Relaxed structures: Pbca ZnSb(010) on Pn-3m Cu2O(110)

1 cell of ZnSb(010) on 2 of Cu2O(110), with [100] along [1-10]; the film is strained by +4.7% and −3.2% in the plane and −0.1% along its normal. The learned potential PET-MAD placed the film on the substrate, for up to three pairs of terminations. DFT then relaxed up to 6 Å on each side of the interface, with the rest of the substrate held and the rest of the film rigid, and the same atoms of each slab alone.

The interface (64 Cu, 32 O, 24 Sb and 24 Zn atoms), relaxed in r2SCAN+rVV10:
144
Lattice="0 5.996 0 -8.4796 0 0 0 0 60.48" pbc="T T F"
Cu -6.662 3.002 7.764
Cu -2.422 3.002 7.764
O -6.235 0.005 8.447
O -1.995 0.005 8.447
O -8.43 3.002 8.417
O -4.191 3.002 8.417
Cu -5.117 1.411 8.575
Cu -0.877 1.411 8.575
Cu -5.115 4.595 8.58
Cu -0.875 4.595 8.58
Cu -7.337 0.005 9.893
Cu -3.097 0.005 9.893
Cu -7.556 2.997 10.08
Cu -3.316 2.997 10.08
O -8.429 0.005 11.394
O -4.189 0.005 11.394
Cu -5.24 1.518 11.437
Cu -1 1.518 11.437
Cu -5.236 4.486 11.431
Cu -0.996 4.486 11.431
O -6.327 3.004 11.46
O -2.087 3.004 11.46
Cu -7.42 0 12.916
Cu -3.18 0 12.916
Cu -7.42 2.998 12.916
Cu -3.18 2.998 12.916
O -6.36 0 14.415
O -2.12 0 14.415
Cu -5.3 1.499 14.415
Cu -1.06 1.499 14.415
O -4.24 2.998 14.415
O 0 2.998 14.415
Cu -5.3 4.497 14.415
Cu -1.06 4.497 14.415
Cu -7.42 0 15.914
Cu -3.18 0 15.914
Cu -7.42 2.998 15.914
Cu -3.18 2.998 15.914
O -4.24 0 17.413
O 0 0 17.413
Cu -5.3 1.499 17.413
Cu -1.06 1.499 17.413
O -6.36 2.998 17.413
O -2.12 2.998 17.413
Cu -5.3 4.497 17.413
Cu -1.06 4.497 17.413
Cu -7.42 0 18.912
Cu -3.18 0 18.912
Cu -7.42 2.998 18.912
Cu -3.18 2.998 18.912
O -6.36 0 20.41
O -2.12 0 20.41
Cu -5.3 1.499 20.41
Cu -1.06 1.499 20.41
O -4.24 2.998 20.41
O 0 2.998 20.41
Cu -5.3 4.497 20.41
Cu -1.06 4.497 20.41
Cu -7.42 0 21.909
Cu -3.18 0 21.909
Cu -7.42 2.998 21.909
Cu -3.18 2.998 21.909
O -4.24 0 23.408
O 0 0 23.408
Cu -5.3 1.499 23.408
Cu -1.06 1.499 23.408
O -6.36 2.998 23.408
O -2.12 2.998 23.408
Cu -5.3 4.497 23.408
Cu -1.06 4.497 23.408
Cu -7.42 0 24.907
Cu -3.18 0 24.907
Cu -7.42 2.998 24.907
Cu -3.18 2.998 24.907
O -6.32 0.002 26.362
O -2.114 0.004 26.395
Cu -5.29 1.504 26.378
Cu -1.041 1.511 26.381
O -8.425 3.003 26.44
O -4.261 3.002 26.381
Cu -5.284 4.503 26.378
Cu -1.043 4.493 26.371
Cu -3.328 0.031 27.811
Cu -7.45 5.945 27.782
Cu -3.203 3.025 27.866
Cu -7.556 3 28.084
Cu -1.19 1.532 29.089
Cu -1.194 4.512 29.169
O -0.111 5.992 29.178
O -4.479 0.033 29.27
O -2.207 3.03 29.351
Cu -5.629 1.448 29.48
Cu -5.61 4.529 29.503
O -6.673 2.974 29.728
Cu -2.914 0.226 30.432
Cu -7.545 5.814 30.773
Zn -7.476 2.679 31.523
Sb -3.629 3.997 31.82
Zn -5.535 5.886 32.049
Sb -1.25 1.194 32.052
Sb -8.015 5.228 33.234
Sb -5.456 2.382 33.289
Zn -3.472 0.318 33.418
Zn -1.566 3.472 33.458
Zn -7.643 0.514 35.639
Zn -5.609 3.507 35.721
Sb -1.185 2.417 35.857
Sb -3.592 5.414 35.879
Sb -5.449 1.106 37.119
Sb -7.833 4.114 37.132
Zn -1.355 0.029 37.275
Zn -3.432 3.025 37.257
Zn -5.591 0.026 39.54
Zn -7.669 3.022 39.557
Sb -1.207 1.105 39.699
Sb -3.593 4.112 39.686
Sb -5.417 2.403 40.969
Sb -7.806 5.417 40.961
Zn -3.422 0.49 41.112
Zn -1.338 3.497 41.101
Zn -7.663 0.493 43.387
Zn -5.581 3.499 43.396
Sb -1.176 2.405 43.531
Sb -3.571 5.418 43.537
Sb -5.449 1.106 44.8
Sb -7.833 4.114 44.813
Zn -3.432 3.025 44.937
Zn -1.355 0.029 44.956
Zn -5.591 0.026 47.221
Zn -7.669 3.022 47.238
Sb -1.207 1.105 47.38
Sb -3.593 4.112 47.367
Sb -5.45 2.405 48.617
Sb -7.809 5.404 48.618
Zn -3.458 0.49 48.801
Zn -1.333 3.493 48.787
Zn -7.37 0.357 51.068
Zn -5.902 3.36 51.061
Sb -1.011 2.364 51.195
Sb -3.781 5.361 51.203
Zn -3.527 2.711 51.837
Zn -1.268 5.713 51.852
Sb -5.42 1.094 52.759
Sb -7.854 4.086 52.76

The strained slab of Pbca ZnSb(010) alone (24 Sb and 24 Zn atoms), relaxed in r2SCAN+rVV10:
48
Lattice="0 5.996 0 -8.4796 0 0 0 0 34.56" pbc="T T F"
Sb -1.161 1.111 6.756
Sb -3.666 4.107 6.759
Zn -7.782 2.775 7.671
Zn -5.522 5.777 7.669
Sb -5.279 2.4 8.337
Sb -8.026 5.396 8.329
Zn -3.114 0.352 8.431
Zn -1.708 3.351 8.432
Zn -7.721 0.516 10.738
Zn -5.586 3.52 10.749
Sb -1.223 2.447 10.902
Sb -3.59 5.448 10.902
Sb -5.463 1.131 12.151
Sb -7.847 4.138 12.164
Zn -1.369 0.053 12.307
Zn -3.446 3.049 12.288
Zn -5.605 0.05 14.572
Zn -7.683 3.046 14.589
Sb -1.221 1.129 14.731
Sb -3.607 4.136 14.717
Sb -5.431 2.427 16.001
Sb -7.82 5.441 15.992
Zn -3.437 0.514 16.144
Zn -1.352 3.521 16.133
Zn -7.677 0.517 18.418
Zn -5.595 3.524 18.427
Sb -1.19 2.429 18.563
Sb -3.585 5.442 18.569
Sb -5.463 1.131 19.832
Sb -7.847 4.138 19.845
Zn -1.369 0.053 19.988
Zn -3.446 3.049 19.969
Zn -5.605 0.05 22.253
Zn -7.683 3.046 22.27
Sb -1.221 1.129 22.412
Sb -3.607 4.136 22.398
Sb -5.464 2.429 23.649
Sb -7.823 5.429 23.65
Zn -3.472 0.514 23.833
Zn -1.347 3.518 23.819
Zn -7.384 0.381 26.1
Zn -5.917 3.384 26.093
Sb -1.025 2.388 26.227
Sb -3.795 5.385 26.234
Zn -3.542 2.735 26.869
Zn -1.282 5.737 26.884
Sb -5.434 1.118 27.791
Sb -7.868 4.111 27.792
